Relaxed crystal structures

Ti4CoN2 (Cmcm), relaxed in r2SCAN:
{"group": "Cmcm", "cell": {"a": 3.002, "b": 10.154, "c": 10.747}, "sites": [["Ti", "4a", 0, 0, 0], ["Ti", "4c", 0, 0.4283, 0.25], ["Ti", "8f", 0, 0.2671, 0.61], ["Co", "4c", 0, 0.1103, 0.25], ["N", "8f", 0, 0.3656, 0.0594]]}

Ti5Mn4Ag (P4/mmm), no spin, relaxed in r2SCAN:
{"group": "P4/mmm", "cell": {"a": 2.98, "c": 15.622}, "sites": [["Ti", "1a", 0, 0, 0], ["Ti", "2g", 0, 0, 0.188], ["Ti", "2g", 0, 0, 0.3716], ["Mn", "2h", 0.5, 0.5, 0.0953], ["Mn", "2h", 0.5, 0.5, 0.2883], ["Ag", "1d", 0.5, 0.5, 0.5]]}

Ti5Fe4Cu (P4/mmm), relaxed in r2SCAN:
{"group": "P4/mmm", "cell": {"a": 2.975, "c": 15.047}, "sites": [["Ti", "1a", 0, 0, 0], ["Ti", "2g", 0, 0, 0.1959], ["Ti", "2g", 0, 0, 0.3916], ["Fe", "2h", 0.5, 0.5, 0.0984], ["Fe", "2h", 0.5, 0.5, 0.2974], ["Cu", "1d", 0.5, 0.5, 0.5]]}
